Relaxed structures: La4PSe3

In La4PSe3, a fraction x of the Se atoms was replaced by S. Every composition used one cell of 8 atoms with 3 of these sites, and the atoms and the lattice relaxed.

La4PSe3 (I4/mmm), relaxed in vdW-DF3-opt1 (Quantum ESPRESSO):
{"group": "I4/mmm", "cell": {"a": 6.031, "c": 12.07}, "sites": [["La", "4c", 0, 0.5, 0], ["La", "4e", 0, 0, 0.2417], ["P", "2a", 0, 0, 0], ["Se", "2b", 0, 0, 0.5], ["Se", "4d", 0, 0.5, 0.25]]}

La4PSe3 (I4/mmm), relaxed in r2SCAN+D3(BJ)-ATM (our DFT code):
{"group": "I4/mmm", "cell": {"a": 6.069, "c": 12.146}, "sites": [["La", "4c", 0, 0.5, 0], ["La", "4e", 0, 0, 0.2409], ["P", "2a", 0, 0, 0], ["Se", "2b", 0, 0, 0.5], ["Se", "4d", 0, 0.5, 0.25]]}

La4PSe3 (I4/mmm), relaxed in HSE12s (our DFT code):
{"group": "I4/mmm", "cell": {"a": 6.07, "c": 12.155}, "sites": [["La", "4c", 0, 0.5, 0], ["La", "4e", 0, 0, 0.2396], ["P", "2a", 0, 0, 0], ["Se", "2b", 0, 0, 0.5], ["Se", "4d", 0, 0.5, 0.25]]}

La4PSe3 (I4/mmm), relaxed in HSE06 (our DFT code):
{"group": "I4/mmm", "cell": {"a": 6.064, "c": 12.145}, "sites": [["La", "4c", 0, 0.5, 0], ["La", "4e", 0, 0, 0.2398], ["P", "2a", 0, 0, 0], ["Se", "2b", 0, 0, 0.5], ["Se", "4d", 0, 0.5, 0.25]]}

La4PSe2S (I4/mmm), relaxed in PBEsol (our DFT code):
{"group": "I4/mmm", "cell": {"a": 5.956, "c": 11.917}, "sites": [["La", "4c", 0, 0.5, 0], ["La", "4e", 0, 0, 0.2471], ["P", "2a", 0, 0, 0], ["S", "2b", 0, 0, 0.5], ["Se", "4d", 0, 0.5, 0.25]]}

La4PSe2S (I4/mmm), relaxed in vdW-DF3-opt1 (Quantum ESPRESSO):
{"group": "I4/mmm", "cell": {"a": 5.98, "c": 11.966}, "sites": [["La", "4c", 0, 0.5, 0], ["La", "4e", 0, 0, 0.2467], ["P", "2a", 0, 0, 0], ["S", "2b", 0, 0, 0.5], ["Se", "4d", 0, 0.5, 0.25]]}

La4PSe2S (I4/mmm), relaxed in r2SCAN+D3(BJ)-ATM (our DFT code):
{"group": "I4/mmm", "cell": {"a": 6.018, "c": 12.043}, "sites": [["La", "4c", 0, 0.5, 0], ["La", "4e", 0, 0, 0.2457], ["P", "2a", 0, 0, 0], ["S", "2b", 0, 0, 0.5], ["Se", "4d", 0, 0.5, 0.25]]}

La4PSe2S (I4/mmm), relaxed in HSE12s (our DFT code):
{"group": "I4/mmm", "cell": {"a": 6.017, "c": 12.049}, "sites": [["La", "4c", 0, 0.5, 0], ["La", "4e", 0, 0, 0.2443], ["P", "2a", 0, 0, 0], ["S", "2b", 0, 0, 0.5], ["Se", "4d", 0, 0.5, 0.25]]}

La4PSe2S (I4/mmm), relaxed in HSE06 (our DFT code):
{"group": "I4/mmm", "cell": {"a": 6.012, "c": 12.041}, "sites": [["La", "4c", 0, 0.5, 0], ["La", "4e", 0, 0, 0.2445], ["P", "2a", 0, 0, 0], ["S", "2b", 0, 0, 0.5], ["Se", "4d", 0, 0.5, 0.25]]}

La4PSeS2 (I-4m2), relaxed in PBEsol (our DFT code):
{"group": "I-4m2", "cell": {"a": 5.905, "c": 11.803}, "sites": [["La", "4e", 0, 0, 0.2478], ["La", "4f", 0, 0.5, 0.0051], ["P", "2a", 0, 0, 0], ["S", "2b", 0, 0, 0.5], ["S", "2c", 0, 0.5, 0.25], ["Se", "2d", 0, 0.5, 0.75]]}

La4PSeS2 (I-4m2), relaxed in HSE12s (our DFT code):
{"group": "I-4m2", "cell": {"a": 5.965, "c": 11.927}, "sites": [["La", "4e", 0, 0, 0.2456], ["La", "4f", 0, 0.5, 0.0053], ["P", "2a", 0, 0, 0], ["S", "2b", 0, 0, 0.5], ["S", "2c", 0, 0.5, 0.25], ["Se", "2d", 0, 0.5, 0.75]]}

La4PS3 (I4/mmm), relaxed in PBEsol (our DFT code):
{"group": "I4/mmm", "cell": {"a": 5.85, "c": 11.701}, "sites": [["La", "4c", 0, 0.5, 0], ["La", "4e", 0, 0, 0.2483], ["P", "2a", 0, 0, 0], ["S", "2b", 0, 0, 0.5], ["S", "4d", 0, 0.5, 0.25]]}

La4PS3 (I4/mmm), relaxed in vdW-DF3-opt1 (Quantum ESPRESSO):
{"group": "I4/mmm", "cell": {"a": 5.873, "c": 11.747}, "sites": [["La", "4c", 0, 0.5, 0], ["La", "4e", 0, 0, 0.248], ["P", "2a", 0, 0, 0], ["S", "2b", 0, 0, 0.5], ["S", "4d", 0, 0.5, 0.25]]}

La4PS3 (I4/mmm), relaxed in r2SCAN+D3(BJ)-ATM (our DFT code):
{"group": "I4/mmm", "cell": {"a": 5.911, "c": 11.821}, "sites": [["La", "4c", 0, 0.5, 0], ["La", "4e", 0, 0, 0.2472], ["P", "2a", 0, 0, 0], ["S", "2b", 0, 0, 0.5], ["S", "4d", 0, 0.5, 0.25]]}

La4PS3 (I4/mmm), relaxed in HSE12s (our DFT code):
{"group": "I4/mmm", "cell": {"a": 5.908, "c": 11.82}, "sites": [["La", "4c", 0, 0.5, 0], ["La", "4e", 0, 0, 0.2465], ["P", "2a", 0, 0, 0], ["S", "2b", 0, 0, 0.5], ["S", "4d", 0, 0.5, 0.25]]}

La4PS3 (I4/mmm), relaxed in HSE06 (our DFT code):
{"group": "I4/mmm", "cell": {"a": 5.903, "c": 11.813}, "sites": [["La", "4c", 0, 0.5, 0], ["La", "4e", 0, 0, 0.2466], ["P", "2a", 0, 0, 0], ["S", "2b", 0, 0, 0.5], ["S", "4d", 0, 0.5, 0.25]]}
